Relaxed structures from a DFT study of ZrCp(NMe2)3 adsorbed on bare W(110)

They can include metastable forms and reference structures, such as a clean host or a free molecule. Learned potentials proposed many of the starting structures, and made any amorphous part.

A slab (C11H23N3W64Zr), relaxed in r2SCAN+rVV10 with the first 32 atoms held:
102
Lattice="10.9511 0 0 -3.6504 10.3248 0 0 0 31" pbc="T T F"
W 0.913 1.291 5
W 3.65 1.291 5
W 6.388 1.291 5
W 9.126 1.291 5
W 0 3.872 5
W 2.738 3.872 5
W 5.476 3.872 5
W 8.213 3.872 5
W -0.913 6.453 5
W 1.825 6.453 5
W 4.563 6.453 5
W 7.301 6.453 5
W -1.825 9.034 5
W 0.913 9.034 5
W 3.65 9.034 5
W 6.388 9.034 5
W 0 0 7.235
W 2.738 0 7.235
W 5.476 0 7.235
W 8.213 0 7.235
W -0.913 2.581 7.235
W 1.825 2.581 7.235
W 4.563 2.581 7.235
W 7.301 2.581 7.235
W -1.825 5.162 7.235
W 0.913 5.162 7.235
W 3.65 5.162 7.235
W 6.388 5.162 7.235
W -2.738 7.744 7.235
W 0 7.744 7.235
W 2.738 7.744 7.235
W 5.476 7.744 7.235
W 0.908 1.29 9.468
W 3.652 1.293 9.473
W 6.372 1.308 9.486
W 9.122 1.292 9.464
W -0.006 3.872 9.46
W 2.757 3.862 9.491
W 5.452 3.888 9.496
W 8.191 3.882 9.484
W 1.843 6.441 9.479
W 4.579 6.439 9.491
W -0.907 6.451 9.47
W 7.299 6.451 9.472
W -1.827 9.035 9.475
W 0.915 9.03 9.471
W 3.648 9.039 9.463
W 6.386 9.039 9.469
W 8.225 0.019 11.627
W 10.941 0.005 11.635
W 1.795 2.559 11.592
W 7.294 2.581 11.609
W 10.025 2.557 11.618
W -1.816 5.153 11.615
W 0.885 5.158 11.619
W -2.73 7.747 11.611
W -0.002 7.749 11.628
W 2.734 7.774 11.62
W 5.483 7.781 11.597
W -0.91 10.316 11.615
W 1.835 10.316 11.618
W 4.537 2.572 11.828
W 3.668 5.157 11.802
W 6.382 5.195 11.823
H 0.956 5.583 13.693
H 2.362 7.547 13.796
H 8.953 5.001 13.899
H 5.575 0.257 14.017
H 3.164 0.531 14.026
N 6.838 5.297 14.039
N 3.086 5.54 13.952
N 4.555 2.132 14.062
H 7.866 7.153 14.075
H 1.664 3.968 14.158
H 4.101 7.384 14.245
H 2.428 2.124 14.269
H 8.012 3.533 14.254
C 1.758 5.042 14.29
H 6.115 7.29 14.274
H 6.608 1.65 14.366
C 8.06 4.605 14.447
C 3.119 6.938 14.371
C 5.613 1.24 14.542
C 3.301 1.516 14.512
Zr 4.876 4.305 14.483
C 6.979 6.675 14.531
H 1.458 5.303 15.314
H 2.795 7.061 15.415
H 8.297 4.777 15.505
H 5.483 1.015 15.609
H 3.314 1.325 15.591
H 7.124 6.704 15.618
H 4.94 6.702 16.706
C 3.722 4.837 16.799
H 2.711 5.207 16.812
C 4.894 5.624 16.751
C 5.516 3.43 16.913
C 4.1 3.487 16.889
C 5.995 4.749 16.851
H 7.029 5.043 16.908
H 6.124 2.545 17.02
H 3.423 2.656 16.99

A slab (C11H23N3W64Zr), relaxed in r2SCAN+rVV10 with the first 32 atoms held:
102
Lattice="10.9511 0 0 -3.6504 10.3248 0 0 0 31" pbc="T T F"
W 0.913 1.291 5
W 3.65 1.291 5
W 6.388 1.291 5
W 9.126 1.291 5
W 0 3.872 5
W 2.738 3.872 5
W 5.476 3.872 5
W 8.213 3.872 5
W -0.913 6.453 5
W 1.825 6.453 5
W 4.563 6.453 5
W 7.301 6.453 5
W -1.825 9.034 5
W 0.913 9.034 5
W 3.65 9.034 5
W 6.388 9.034 5
W 0 0 7.235
W 2.738 0 7.235
W 5.476 0 7.235
W 8.213 0 7.235
W -0.913 2.581 7.235
W 1.825 2.581 7.235
W 4.563 2.581 7.235
W 7.301 2.581 7.235
W -1.825 5.162 7.235
W 0.913 5.162 7.235
W 3.65 5.162 7.235
W 6.388 5.162 7.235
W -2.738 7.744 7.235
W 0 7.744 7.235
W 2.738 7.744 7.235
W 5.476 7.744 7.235
W 0.914 1.293 9.473
W 3.634 1.306 9.491
W 6.37 1.304 9.479
W 9.121 1.292 9.471
W 0.022 3.862 9.485
W 2.761 3.855 9.497
W 5.456 3.882 9.491
W 8.218 3.871 9.462
W 1.842 6.436 9.483
W -0.911 6.451 9.463
W 4.562 6.451 9.472
W 7.305 6.453 9.469
W -1.825 9.03 9.469
W 0.914 9.029 9.46
W 3.647 9.039 9.47
W 6.39 9.033 9.476
W 10.943 -0.001 11.617
W 7.33 2.588 11.619
W 10.028 2.588 11.616
W -1.814 5.183 11.622
W 0.914 5.159 11.603
W 6.418 5.185 11.597
W -2.73 7.737 11.637
W -0.018 7.725 11.618
W 2.726 7.75 11.614
W 5.475 7.752 11.614
W -0.926 10.29 11.595
W 1.829 10.297 11.618
W 4.569 10.323 11.628
W 1.827 2.551 11.832
W 4.549 2.595 11.8
W 3.683 5.169 11.828
H 5.844 0.173 13.704
H 7.247 2.167 13.762
N 5.112 2.177 13.944
H 2.589 7.505 13.912
H -0.719 2.829 13.972
H 0.327 0.631 14.076
N 1.386 2.469 14.066
N 3.603 5.627 14.051
H 4.985 7.235 14.1
H 4.088 0.326 14.159
H 6.508 3.755 14.214
H 1.537 6.115 14.245
C 5.074 0.762 14.295
C 6.423 2.679 14.343
H 0.261 4.264 14.303
H 5.719 5.644 14.335
H 2.065 0.464 14.363
C 0.192 3.195 14.503
Zr 3.352 3.444 14.488
C 2.524 6.529 14.454
C 1.201 1.099 14.566
C 4.836 6.242 14.564
H 5.408 0.572 15.323
H 6.669 2.421 15.382
H 2.593 6.802 15.514
H 0.997 1.099 15.643
H -0.008 3.026 15.57
H 4.779 6.4 15.648
H 5.505 4.499 16.73
H 5.171 1.85 16.784
C 4.383 2.583 16.786
C 4.559 3.98 16.765
H 2.573 1.322 16.928
C 3.008 2.305 16.863
C 2.32 3.544 16.923
C 3.279 4.571 16.875
H 1.258 3.682 17.045
H 3.074 5.625 16.954

A slab (C11H23N3W64Zr), relaxed in r2SCAN+rVV10 with the first 32 atoms held:
102
Lattice="10.9511 0 0 -3.6504 10.3248 0 0 0 31" pbc="T T F"
W 0.913 1.291 5
W 3.65 1.291 5
W 6.388 1.291 5
W 9.126 1.291 5
W 0 3.872 5
W 2.738 3.872 5
W 5.476 3.872 5
W 8.213 3.872 5
W -0.913 6.453 5
W 1.825 6.453 5
W 4.563 6.453 5
W 7.301 6.453 5
W -1.825 9.034 5
W 0.913 9.034 5
W 3.65 9.034 5
W 6.388 9.034 5
W 0 0 7.235
W 2.738 0 7.235
W 5.476 0 7.235
W 8.213 0 7.235
W -0.913 2.581 7.235
W 1.825 2.581 7.235
W 4.563 2.581 7.235
W 7.301 2.581 7.235
W -1.825 5.162 7.235
W 0.913 5.162 7.235
W 3.65 5.162 7.235
W 6.388 5.162 7.235
W -2.738 7.744 7.235
W 0 7.744 7.235
W 2.738 7.744 7.235
W 5.476 7.744 7.235
W 4.57 6.472 9.45
W 0.9 1.278 9.451
W 3.657 1.277 9.493
W 6.365 1.309 9.494
W 9.102 1.301 9.49
W 0.012 3.861 9.479
W 2.753 3.861 9.476
W 5.49 3.871 9.491
W 8.22 3.867 9.47
W -0.907 6.448 9.473
W 1.839 6.446 9.478
W 7.306 6.457 9.472
W -1.827 9.028 9.472
W 0.919 9.03 9.47
W 6.383 9.038 9.464
W 3.632 9.055 9.491
W 8.204 0.004 11.627
W -0.888 2.576 11.637
W -1.801 5.165 11.613
W 0.927 5.153 11.642
W 6.419 5.201 11.594
W 0.005 7.717 11.611
W 2.746 7.722 11.638
W 8.202 7.749 11.621
W 5.478 7.757 11.62
W -0.94 10.283 11.596
W 7.289 10.315 11.62
W 1.825 2.572 11.67
W 3.659 5.17 11.666
W 4.55 2.594 11.755
W 7.321 2.608 11.8
W 1.811 10.299 11.799
H 1.938 3.083 13.494
H 3.206 4.906 13.484
C 3.097 2.724 13.612
C 3.949 3.94 13.599
H -0.524 9.967 13.947
H 9.776 2.576 13.973
N 7.66 2.889 14.029
H 8.738 4.722 13.98
H 6.957 4.901 14.004
H 2.561 7.999 14.006
H 0.196 8.322 13.952
N 1.608 9.912 14.022
C 0.3 9.358 14.345
H 8.814 1.14 14.4
Zr 5.758 1.747 14.431
C 7.79 4.299 14.383
H 3.618 9.362 14.449
C 8.868 2.221 14.522
C 2.605 8.974 14.55
C 3.293 2.105 14.938
C 4.621 3.98 14.911
H 2.7 1.286 15.318
H 5.206 4.816 15.265
H 0.131 9.281 15.431
H 7.831 4.454 15.472
H 9.061 2.46 15.575
H 2.41 8.731 15.602
C 4.043 2.994 15.729
N 6.32 1.355 16.439
H 7.526 3.058 16.745
H 1.282 10.113 16.695
H 4.237 2.872 16.787
C 5.593 0.427 17.277
C 7.041 2.262 17.304
H 7.813 1.741 17.89
H 2.619 10.104 17.854
H 4.965 0.961 18.012
H 6.362 2.74 18.032

A slab (C11H23N3W64Zr), relaxed in rev-vdW-DF2 with the first 32 atoms held:
102
Lattice="10.9873 0 0 -3.6624 10.3589 0 0 0 31.1023" pbc="T T F"
W 0.916 1.295 5.016
W 3.662 1.295 5.016
W 6.409 1.295 5.016
W 9.156 1.295 5.016
W 0 3.885 5.016
W 2.747 3.885 5.016
W 5.494 3.885 5.016
W 8.24 3.885 5.016
W -0.916 6.474 5.016
W 1.831 6.474 5.016
W 4.578 6.474 5.016
W 7.325 6.474 5.016
W -1.831 9.064 5.016
W 0.916 9.064 5.016
W 3.662 9.064 5.016
W 6.409 9.064 5.016
W 0 0 7.259
W 2.747 0 7.259
W 5.494 0 7.259
W 8.24 0 7.259
W -0.916 2.59 7.259
W 1.831 2.59 7.259
W 4.578 2.59 7.259
W 7.325 2.59 7.259
W -1.831 5.179 7.259
W 0.916 5.179 7.259
W 3.662 5.179 7.259
W 6.409 5.179 7.259
W -2.747 7.77 7.259
W 0 7.77 7.259
W 2.747 7.77 7.259
W 5.494 7.77 7.259
W 0.919 1.298 9.502
W 3.646 1.312 9.521
W 6.389 1.31 9.507
W 9.151 1.295 9.498
W 0.022 3.874 9.512
W 2.772 3.867 9.528
W 5.472 3.895 9.521
W 8.245 3.885 9.488
W -0.914 6.473 9.493
W 1.849 6.457 9.511
W 4.576 6.47 9.502
W 7.329 6.474 9.497
W -1.83 9.06 9.497
W 0.916 9.059 9.487
W 3.66 9.069 9.498
W 6.411 9.063 9.503
W 7.351 2.597 11.644
W 10.06 2.595 11.643
W 0.922 5.173 11.638
W 6.439 5.204 11.633
W 2.738 7.778 11.642
W -0.929 10.323 11.631
W 1.833 10.333 11.643
W -1.818 5.2 11.656
W -0.017 7.749 11.653
W -2.74 7.764 11.672
W 5.493 7.781 11.65
W 4.585 10.356 11.661
W 7.314 10.356 11.651
W 4.557 2.607 11.846
W 1.838 2.556 11.873
W 3.698 5.183 11.872
H 5.857 0.18 13.758
H 7.271 2.188 13.79
N 5.126 2.195 13.991
H -0.738 2.849 13.982
H 2.561 7.525 13.954
H 0.309 0.643 14.122
N 1.376 2.489 14.109
N 3.598 5.648 14.101
H 4.978 7.272 14.137
H 4.092 0.34 14.212
H 6.524 3.789 14.24
H 0.247 4.299 14.31
H 1.514 6.115 14.277
H 2.058 0.477 14.416
C 5.086 0.777 14.353
C 6.443 2.705 14.378
H 5.72 5.677 14.406
C 0.175 3.223 14.525
Zr 3.354 3.458 14.539
C 2.502 6.541 14.5
C 1.188 1.117 14.618
C 4.826 6.279 14.62
H 5.417 0.592 15.393
H 6.704 2.453 15.424
H -0.045 3.068 15.598
H 2.56 6.812 15.572
H 0.979 1.123 15.704
H 4.755 6.456 15.71
H 5.272 1.947 16.836
C 4.43 2.631 16.834
C 4.515 4.041 16.838
H 5.433 4.622 16.827
H 2.697 1.241 16.929
C 3.071 2.26 16.889
C 3.192 4.548 16.94
C 2.301 3.453 16.965
H 2.913 5.591 17.036
H 1.224 3.519 17.081

A slab (C11H23N3W64Zr), relaxed in vdW-DF2 with the first 32 atoms held:
102
Lattice="11.2424 0 0 -3.7475 10.5994 0 0 0 31.8246" pbc="T T F"
W 0.937 1.325 5.133
W 3.747 1.325 5.133
W 6.558 1.325 5.133
W 9.369 1.325 5.133
W 0 3.975 5.133
W 2.811 3.975 5.133
W 5.622 3.975 5.133
W 8.431 3.975 5.133
W -0.937 6.625 5.133
W 1.873 6.625 5.133
W 4.684 6.625 5.133
W 7.495 6.625 5.133
W -1.874 9.274 5.133
W 0.937 9.274 5.133
W 3.747 9.274 5.133
W 6.558 9.274 5.133
W 0 0 7.427
W 2.811 0 7.427
W 5.622 0 7.427
W 8.431 0 7.427
W -0.937 2.65 7.427
W 1.873 2.65 7.427
W 4.684 2.65 7.427
W 7.495 2.65 7.427
W -1.874 5.299 7.427
W 0.937 5.299 7.427
W 3.747 5.299 7.427
W 6.558 5.299 7.427
W -2.811 7.95 7.427
W 0 7.95 7.427
W 2.811 7.95 7.427
W 5.622 7.95 7.427
W 0.942 1.329 9.728
W 6.533 1.343 9.733
W 9.364 1.324 9.714
W 0.024 3.961 9.734
W 8.434 3.975 9.708
W -0.935 6.624 9.718
W 1.894 6.607 9.736
W 4.681 6.619 9.728
W 7.499 6.622 9.719
W -1.869 9.271 9.72
W 0.938 9.273 9.711
W 3.748 9.278 9.714
W 6.561 9.273 9.723
W 3.725 1.351 9.756
W 2.837 3.956 9.771
W 5.588 3.986 9.756
W 10.286 2.647 11.899
W 7.52 2.656 11.901
W -1.862 5.317 11.926
W 0.942 5.301 11.913
W 6.585 5.317 11.904
W -2.8 7.944 11.942
W -0.009 7.935 11.932
W 2.807 7.97 11.905
W 5.622 7.962 11.916
W -0.942 10.569 11.911
W 1.873 10.572 11.901
W 4.686 10.595 11.927
W 7.484 10.594 11.915
W 1.877 2.619 12.185
W 4.645 2.671 12.196
W 3.774 5.311 12.187
H 7.347 2.345 14.302
H 5.902 0.273 14.429
H -0.707 2.952 14.446
N 5.205 2.304 14.48
N 1.409 2.571 14.518
N 3.702 5.76 14.54
H 5.124 7.361 14.516
H 2.641 7.631 14.533
H 0.359 0.704 14.57
H 6.611 3.904 14.743
H 0.282 4.386 14.721
H 4.176 0.449 14.797
H 2.102 0.555 14.787
H 5.837 5.773 14.807
H 1.621 6.221 14.814
C 6.539 2.83 14.887
C 5.155 0.89 14.961
C 1.239 1.172 15.031
C 0.197 3.326 14.958
Zr 3.395 3.562 14.982
C 4.97 6.396 15.019
C 2.601 6.646 15.029
H 6.764 2.596 15.934
H 5.404 0.827 16.028
H 0.019 3.213 16.033
H 1.09 1.157 16.115
H 4.931 6.597 16.094
H 2.693 6.823 16.107
H 3.498 1.227 17.404
C 3.43 2.303 17.406
C 4.521 3.22 17.446
H 1.239 2.66 17.538
H 5.565 2.963 17.498
C 2.235 3.061 17.477
C 2.571 4.435 17.509
C 3.992 4.53 17.509
H 1.874 5.255 17.586
H 4.566 5.434 17.611
